Relaxed crystal structures

ScTa2S6 (C2/m), relaxed in r2SCAN+rVV10:
{"group": "C2/m", "cell": {"a": 13.3, "b": 3.458, "c": 8.423, "beta": 106.17}, "sites": [["Sc", "2a", 0, 0, 0], ["Ta", "4i", 0.3325, 0, 0.6742], ["S", "4i", 0.0346, 0, 0.3152], ["S", "4i", 0.3059, 0, 0.3642], ["S", "4i", 0.3552, 0, 0.9635]]}

Ta2MoSeS5 (Cm), relaxed in r2SCAN+rVV10:
{"group": "Cm", "cell": {"a": 5.727, "b": 9.894, "c": 6.461, "beta": 107.04}, "sites": [["Ta", "4b", 0, 0.1681, 0], ["Mo", "2a", 0.4945, 0, 0.0013], ["Se", "2a", 0.9175, 0, 0.2773], ["S", "2a", 0.7462, 0, 0.7574], ["S", "4b", 0.2513, 0.1649, 0.7503], ["S", "4b", 0.4159, 0.1648, 0.2508]]}

Ta2MoS6 (P63/m), relaxed in r2SCAN+rVV10:
{"group": "P6_3/m", "cell": {"a": 5.687, "c": 12.146}, "sites": [["Ta", "2a", 0, 0, 0.25], ["Mo", "2c", "1/3", "2/3", 0.25], ["Ta", "2d", "2/3", "1/3", 0.25], ["S", "12i", 0.3334, 0.9958, 0.1226]]}

TaMoReS6 (P1), relaxed in r2SCAN+rVV10:
{"group": "P1", "cell": {"a": 5.531, "b": 5.53, "c": 6.477, "alpha": 81.85, "beta": 106.46, "gamma": 120}, "sites": [["Mo", "1a", 0, 0, 0], ["Ta", "1a", 0.3334, 0.6666, 0.0001], ["Re", "1a", 0.6666, 0.3333, 0.0001], ["S", "1a", 0.4196, 0.0082, 0.2506], ["S", "1a", 0.0745, 0.3281, 0.2508], ["S", "1a", 0.7554, 0.6635, 0.2507], ["S", "1a", 0.2534, 0.0081, 0.7495], ["S", "1a", 0.9087, 0.3283, 0.7498], ["S", "1a", 0.5885, 0.6634, 0.7493]]}

TaVReS6 (P1), relaxed in r2SCAN+rVV10:
{"group": "P1", "cell": {"a": 5.535, "b": 5.535, "c": 6.33, "alpha": 81.7, "beta": 106.78, "gamma": 120}, "sites": [["V", "1a", 0, 0, 0], ["Ta", "1a", 0.3336, 0.6666, 0.0002], ["Re", "1a", 0.6667, 0.3331, 0.0001], ["S", "1a", 0.4125, 0.009, 0.2509], ["S", "1a", 0.0737, 0.3207, 0.251], ["S", "1a", 0.7626, 0.6701, 0.2509], ["S", "1a", 0.247, 0.0086, 0.7498], ["S", "1a", 0.9086, 0.3208, 0.7495], ["S", "1a", 0.5964, 0.6701, 0.7494]]}
